Relaxed surfaces of Hf9Mg6N16 (P-42m)

Miller indices refer to the conventional cell with roughly a = 6.3 Å, c = 9.1 Å. A slab's termination, or an adsorbate's site, needn't be the most stable one. Unless it was free, the lattice is the bulk crystal's, which may come from another functional.

A (001) slab (18 Hf, 12 Mg and 32 N atoms), relaxed in r2SCAN with the first 31 atoms held:
62
Lattice="6.2731 0 0 0 6.2731 0 0 0 31.2789" pbc="T T F"
N 1.641 1.641 12.057
N 4.632 4.632 12.057
Hf 3.137 0 12.171
Hf 0 3.137 12.171
Hf 3.137 3.137 12.171
N 4.632 1.641 12.285
N 1.641 4.632 12.285
N 3.137 0 14.356
N 0 3.137 14.356
Hf 4.756 1.517 14.451
Mg 1.558 1.558 14.46
N 3.137 3.137 14.494
Mg 4.715 4.715 14.46
Hf 1.517 4.756 14.451
N 0 0 14.628
Hf 0 0 16.747
Mg 3.137 0 16.747
N 4.695 1.578 16.651
Mg 0 3.137 16.747
Hf 3.137 3.137 16.747
N 1.578 4.695 16.651
N 1.578 1.578 16.842
N 4.695 4.695 16.842
N 0 0 18.866
Hf 1.517 1.517 19.042
Mg 4.715 1.558 19.033
N 3.137 3.137 18.999
Mg 1.558 4.715 19.033
Hf 4.756 4.756 19.042
N 3.137 0 19.137
N 0 3.137 19.137
N 4.695 1.578 7.519
N 1.578 4.695 7.519
Hf 0 0 7.582
Mg 3.137 0 7.643
Mg 0 3.137 7.643
N 1.572 1.572 7.731
Hf 3.137 3.137 7.705
N 4.701 4.701 7.731
N 0 0 9.626
Mg 4.716 1.557 9.825
N 3.137 3.137 9.819
Mg 1.557 4.716 9.825
Hf 1.508 1.508 9.888
Hf 4.765 4.765 9.888
N 3.137 0 10.002
N 0 3.137 10.002
N 1.645 1.645 21.203
N 4.628 4.628 21.203
Hf 3.137 0 21.329
Hf 0 3.137 21.329
Hf 3.137 3.137 21.399
N 4.655 1.618 21.5
N 1.618 4.655 21.5
N 3.137 0 23.487
N 0 3.137 23.487
Hf 4.785 1.488 23.567
Mg 1.558 1.558 23.586
N 3.137 3.137 23.577
Mg 4.715 4.715 23.586
Hf 1.488 4.785 23.567
N 0 0 23.929

A (001) slab (36 Hf, 24 Mg and 64 N atoms), relaxed in r2SCAN:
124
Lattice="8.8715 0 0 0 8.8715 0 0 0 33.3025" pbc="T T F"
N 0.43 2.485 7.464
N 8.442 6.386 7.464
N 3.955 2.386 7.56
N 4.916 6.486 7.56
Hf 2.242 1.6 7.705
Hf 0 4.436 7.653
Hf 6.629 7.271 7.705
Hf 4.525 2.278 9.499
Hf 4.347 6.593 9.499
N 2.214 2.031 9.7
Hf 8.769 2.102 9.68
N 6.68 2.238 9.732
N 0 4.436 9.65
N 2.192 6.633 9.732
Hf 0.102 6.769 9.68
N 6.657 6.841 9.7
N 0 0 9.861
N 4.436 0 9.906
Mg 2.285 4.412 9.932
N 4.436 4.436 9.91
Mg 6.587 4.459 9.932
Mg 6.585 0.095 10.093
Mg 2.286 8.776 10.093
N 0.007 2.233 11.89
N 8.865 6.638 11.89
Mg 2.245 2.205 12.01
N 4.433 2.21 12.027
Hf 4.436 4.436 12.012
N 4.438 6.661 12.027
Mg 6.627 6.666 12.01
Hf 0 0 12.074
Hf 4.436 0 12.051
Mg 6.628 2.245 12.063
Hf 0 4.436 12.137
N 2.192 4.416 12.122
N 6.68 4.455 12.122
Mg 2.243 6.626 12.063
N 6.654 0.013 12.195
N 2.217 8.858 12.195
N 0 0 14.167
N 4.436 4.436 14.177
Mg 4.434 2.23 14.276
N 0 4.436 14.264
Mg 4.437 6.641 14.276
Hf 2.148 0.002 14.378
N 4.436 0 14.373
Mg 0.003 2.203 14.384
Hf 2.315 4.426 14.367
Hf 6.557 4.445 14.367
Mg 8.869 6.668 14.384
Hf 6.724 8.869 14.378
N 2.209 2.215 14.473
N 6.664 2.225 14.462
N 2.208 6.647 14.462
N 6.662 6.657 14.473
N 6.551 0.002 16.545
N 2.112 4.433 16.511
N 6.759 4.438 16.511
N 2.321 8.87 16.545
Hf 4.436 0 16.605
Hf 6.644 2.229 16.647
Hf 2.228 6.642 16.647
Hf 2.229 2.228 16.656
Hf 0 4.436 16.697
Hf 6.642 6.644 16.656
N 4.438 2.112 16.792
N 0.002 2.321 16.758
N 8.87 6.551 16.758
N 4.433 6.759 16.792
N 2.225 2.208 18.841
N 6.657 2.209 18.83
N 2.215 6.662 18.83
N 6.647 6.664 18.841
Mg 6.668 0.003 18.918
Hf 8.869 2.148 18.925
Hf 4.445 2.315 18.936
N 0 4.436 18.93
Hf 4.426 6.557 18.936
Hf 0.002 6.724 18.925
Mg 2.203 8.869 18.918
N 4.436 0 19.039
Mg 2.23 4.437 19.026
Mg 6.641 4.434 19.026
N 0 0 19.136
N 4.436 4.436 19.125
N 0.013 2.217 21.108
N 8.858 6.654 21.108
Hf 0 0 21.228
Hf 4.436 0 21.165
Mg 2.245 2.243 21.239
N 4.455 2.192 21.18
Mg 6.626 6.628 21.239
N 4.416 6.68 21.18
Mg 6.666 2.245 21.293
Hf 0 4.436 21.251
N 2.21 4.438 21.276
Hf 4.436 4.436 21.291
N 6.661 4.433 21.276
Mg 2.205 6.627 21.293
N 6.638 0.007 21.412
N 2.233 8.865 21.412
Mg 0.095 2.286 23.209
Mg 8.776 6.585 23.209
N 0 0 23.441
Mg 4.459 2.285 23.371
N 0 4.436 23.397
N 4.436 4.436 23.392
Mg 4.412 6.587 23.371
Hf 2.102 0.102 23.622
N 2.238 2.192 23.571
N 6.841 2.214 23.603
N 2.031 6.657 23.603
N 6.633 6.68 23.571
Hf 6.769 8.769 23.622
N 4.436 0 23.652
Hf 2.278 4.347 23.804
Hf 6.593 4.525 23.804
Hf 4.436 0 25.649
Hf 7.271 2.242 25.597
Hf 1.6 6.629 25.597
N 6.486 3.955 25.743
N 2.386 4.916 25.743
N 6.386 0.43 25.838
N 2.485 8.442 25.838

A (110) slab (27 Hf, 18 Mg and 48 N atoms), relaxed in r2SCAN with the first 31 atoms held:
93
Lattice="8.8715 0 0 0 9.1512 0 0 0 26.1923" pbc="T T F"
N 4.436 9.038 11.936
Hf 2.218 0 12.039
Hf 6.654 0 12.039
N 2.218 2.185 12.039
N 6.654 2.185 12.039
Mg 0 2.29 12.025
Mg 2.218 4.576 12.039
Mg 6.654 4.576 12.039
N 4.436 4.671 12.025
Hf 0 6.871 11.967
N 2.218 6.966 12.039
N 6.654 6.966 12.039
Mg 4.436 2.29 12.053
N 0 4.671 12.053
Hf 4.436 6.871 12.111
N 0 9.038 12.142
Hf 0 0 14.257
N 2.115 0.114 14.257
N 6.757 0.114 14.257
N 0 2.323 14.257
Hf 2.29 2.28 14.257
Hf 6.581 2.28 14.257
N 4.436 2.457 14.257
N 2.204 4.48 14.257
N 6.668 4.48 14.257
Hf 0 4.576 14.257
Hf 4.436 4.576 14.257
N 4.436 6.695 14.257
N 0 6.828 14.257
Mg 2.232 6.862 14.257
Mg 6.64 6.862 14.257
N 0 9.013 7.364
Mg 0 2.345 7.584
Mg 4.436 2.323 7.611
Mg 2.212 4.558 7.634
Mg 6.659 4.558 7.634
N 0 4.685 7.646
N 2.217 6.956 7.623
N 6.655 6.956 7.623
N 4.436 9.051 7.643
Hf 2.085 0.019 7.7
Hf 6.786 0.019 7.7
N 2.191 2.167 7.662
N 6.681 2.167 7.662
N 4.436 4.675 7.675
Hf 0 6.822 7.72
Hf 4.436 6.822 7.698
N 2.301 0.083 9.788
Hf 4.436 0.065 9.785
N 6.57 0.083 9.788
Hf 2.117 2.305 9.798
N 4.436 2.306 9.841
Hf 6.754 2.305 9.798
Hf 4.436 4.511 9.819
Hf 0 4.565 9.806
N 0 6.713 9.803
N 4.436 6.842 9.782
Mg 2.198 6.853 9.826
Mg 6.674 6.853 9.826
N 0 2.46 9.858
N 2.234 4.468 9.858
N 6.638 4.468 9.858
Hf 4.436 6.9 16.41
N 2.226 6.965 16.443
N 6.646 6.965 16.443
N 0 9.046 16.365
N 2.223 2.208 16.5
Mg 4.436 2.223 16.475
N 6.648 2.208 16.5
Mg 0 2.277 16.48
N 0 4.643 16.467
Mg 2.214 4.6 16.47
Mg 6.657 4.6 16.47
N 4.436 4.677 16.522
Hf 2.2 9.12 16.525
Hf 6.672 9.12 16.525
Hf 0 6.888 16.561
N 4.436 9.041 16.667
N 2.365 0.147 18.613
N 6.507 0.147 18.613
Hf 2.143 2.258 18.593
Hf 6.728 2.258 18.593
Hf 0 4.593 18.584
Hf 4.436 4.573 18.586
N 0 6.652 18.597
N 4.436 2.359 18.739
N 0 2.47 18.65
N 2.239 4.491 18.697
N 6.632 4.491 18.697
Mg 2.147 6.872 18.687
N 4.436 6.857 18.686
Mg 6.725 6.872 18.687
Hf 4.436 9.061 18.734

A (111) slab (27 Hf, 18 Mg and 48 N atoms), relaxed in r2SCAN with the first 31 atoms held:
93
Lattice="8.8715 0 0 4.4357 10.1696 0 0 0 25.9901" pbc="T T F"
Mg 2.218 1.215 11.492
Mg 6.654 1.215 11.492
N 4.436 1.295 11.546
N 8.871 1.307 11.52
Hf 8.871 6.3 11.492
N 6.757 6.402 11.541
N 10.986 6.402 11.541
Hf 4.436 3.313 12.428
N 2.218 3.367 12.534
N 6.654 3.367 12.534
Hf 6.581 8.352 12.486
N 8.871 8.39 12.505
Hf 11.161 8.352 12.486
Hf 8.871 3.25 12.558
N 4.436 8.511 12.563
N 8.871 5.275 13.345
N 2.232 0.162 13.446
N 6.639 0.162 13.446
Hf 4.436 0.248 13.487
Hf 8.871 0.248 13.487
N 4.436 5.185 13.53
Hf 6.654 5.333 13.487
Hf 11.089 5.333 13.487
N 8.871 2.155 14.412
N 6.654 7.299 14.44
N 11.089 7.299 14.44
Mg 2.204 2.305 14.484
N 4.436 2.275 14.47
Mg 6.668 2.305 14.484
Mg 4.436 7.399 14.473
Mg 8.871 7.387 14.499
N 8.871 3.312 7.644
N 6.488 8.435 7.633
N 11.255 8.435 7.633
Hf 4.436 8.529 7.557
Mg 2.235 3.384 7.675
N 4.436 3.391 7.661
Mg 6.636 3.384 7.675
N 8.871 0.132 8.538
Hf 2.372 0.015 8.635
Hf 6.499 0.015 8.635
Hf 8.871 5.115 8.601
N 6.654 5.264 8.616
N 11.089 5.264 8.616
N 4.436 0.211 8.69
Hf 4.436 5.135 8.72
N 4.436 7.292 9.194
Hf 6.68 7.242 9.333
Hf 11.062 7.242 9.333
N 2.206 2.075 9.392
N 6.665 2.075 9.392
Hf 8.871 2.094 9.37
Hf 4.436 2.17 9.402
N 8.871 7.103 9.508
N 4.436 4.107 10.463
N 8.871 4.239 10.481
Mg 4.436 9.3 10.543
N 6.665 9.258 10.462
N 11.078 9.258 10.462
Mg 2.23 4.279 10.568
Mg 6.641 4.279 10.568
Mg 8.871 9.327 10.559
Mg 6.658 9.444 15.417
Mg 11.085 9.444 15.417
N 2.309 4.427 15.512
Hf 4.436 4.377 15.459
N 6.563 4.427 15.512
N 4.436 9.477 15.486
N 8.871 9.525 15.499
N 4.436 6.419 16.523
N 2.215 1.431 16.558
Hf 4.436 1.399 16.636
N 6.657 1.431 16.558
Hf 8.871 1.395 16.561
Hf 6.723 6.472 16.601
Hf 11.02 6.472 16.601
N 8.871 6.594 16.645
Hf 2.105 3.495 17.327
Hf 6.766 3.495 17.327
Hf 4.436 8.559 17.297
Hf 8.871 8.614 17.339
N 4.436 3.366 17.379
N 6.649 8.44 17.362
N 11.094 8.44 17.362
N 8.871 3.261 17.537
Mg 2.181 0.147 18.306
Mg 6.691 0.147 18.306
N 8.871 0.144 18.309
Mg 4.436 5.222 18.35
Mg 8.871 5.231 18.307
N 6.662 5.27 18.338
N 11.081 5.27 18.338
N 4.436 0.22 18.359

A (210) slab (36 Hf, 24 Mg and 64 N atoms), relaxed in r2SCAN with the first 46 atoms held:
124
Lattice="9.1512 0 0 0 14.027 0 0 0 26.3129" pbc="T T F"
Mg 2.29 2.108 11.718
N 4.671 2.1 11.744
Hf 6.871 2.127 11.662
N 0.114 9.02 11.698
N 4.48 9.104 11.726
Mg 6.862 9.131 11.735
N 9.038 2.071 11.829
Hf 2.28 9.186 11.754
Hf 0 4.208 12.432
N 2.185 4.208 12.432
Mg 4.576 4.208 12.432
N 6.966 4.208 12.432
N 2.457 11.222 12.432
Hf 4.576 11.222 12.432
N 6.695 11.222 12.432
N 9.038 6.345 13.036
Mg 2.29 6.308 13.147
N 4.671 6.317 13.12
Hf 2.28 13.257 13.111
N 4.48 13.339 13.138
Mg 6.862 13.312 13.129
Hf 6.871 6.289 13.202
N 0.114 13.423 13.166
Hf 0 1.403 13.835
N 2.323 1.403 13.835
Hf 4.576 1.403 13.835
N 6.828 1.403 13.835
Hf 0 8.416 13.835
N 2.185 8.416 13.835
Mg 4.576 8.416 13.835
N 6.966 8.416 13.835
N 0.114 3.409 14.504
N 4.48 3.493 14.532
Mg 6.862 3.52 14.541
Mg 2.29 10.525 14.523
N 4.671 10.516 14.55
Hf 6.871 10.543 14.468
Hf 2.28 3.575 14.559
N 9.038 10.488 14.634
N 2.457 5.611 15.238
Hf 4.576 5.611 15.238
N 6.695 5.611 15.238
Hf 0 12.624 15.238
N 2.185 12.624 15.238
Mg 4.576 12.624 15.238
N 6.966 12.624 15.238
N 0.237 10.664 7.523
N 4.485 10.784 7.502
Mg 6.619 10.731 7.601
Hf 2.394 10.775 7.656
N 7.048 5.777 8.181
N 2.334 12.677 8.239
N 6.863 12.715 8.22
Hf 9.027 12.655 8.192
N 2.165 5.703 8.259
Hf 0.008 5.759 8.328
Mg 4.449 5.78 8.304
Hf 4.678 12.719 8.392
N 0.119 0.541 8.939
N 4.428 0.705 8.924
Mg 7.033 0.801 8.961
Hf 6.731 7.606 9.04
Mg 2.405 7.662 8.986
N 4.642 7.689 9.031
N 9.078 7.689 8.971
Hf 2.219 0.74 9.07
Hf 9.122 9.779 9.425
N 2.251 9.85 9.514
Mg 4.579 9.772 9.521
N 6.954 9.818 9.501
N 2.456 2.722 9.672
Hf 4.61 2.671 9.743
N 6.642 2.694 9.69
Hf 2.29 4.717 10.142
Mg 6.897 4.739 10.103
N 9.05 11.952 10.109
N 4.465 4.87 10.239
N 0.073 5.033 10.244
N 4.733 11.973 10.302
Mg 2.173 11.922 10.393
Hf 6.925 11.898 10.467
N 6.827 7.039 11.013
N 2.194 14.013 11.002
N 6.983 13.984 11.049
Hf 9.12 0.033 11.052
Hf 0.064 7.035 11.073
Hf 4.499 6.996 11.097
N 2.31 7.054 11.061
Mg 4.606 14.014 11.085
N 9.084 0.807 15.867
Hf 2.32 7.604 15.888
N 4.472 7.718 15.868
Mg 6.84 7.682 15.884
N 0.102 7.777 15.94
N 4.636 0.752 15.99
Mg 2.221 0.833 16.202
Hf 6.919 0.768 16.188
N 2.157 2.929 16.572
Mg 4.521 2.88 16.586
N 6.97 2.869 16.575
Hf 0.049 2.969 16.584
Hf 0.043 9.831 16.841
N 2.304 9.791 16.797
N 6.848 9.788 16.801
Hf 4.517 9.853 16.801
Hf 6.829 4.876 17.202
N 0.103 11.853 17.188
N 4.45 11.898 17.245
Mg 2.395 4.868 17.339
N 4.678 4.885 17.282
Hf 2.199 12.098 17.275
Mg 7.067 12.054 17.338
N 8.957 4.786 17.582
Hf 0.066 6.853 17.833
N 2.181 6.876 17.93
Mg 4.54 6.888 17.95
N 6.903 6.927 17.928
Hf 4.589 13.813 17.89
N 2.56 13.88 18.039
N 6.62 13.938 17.967
Hf 6.814 8.769 18.622
Mg 2.452 8.749 18.687
N 8.955 8.821 18.694
N 4.667 8.886 18.672
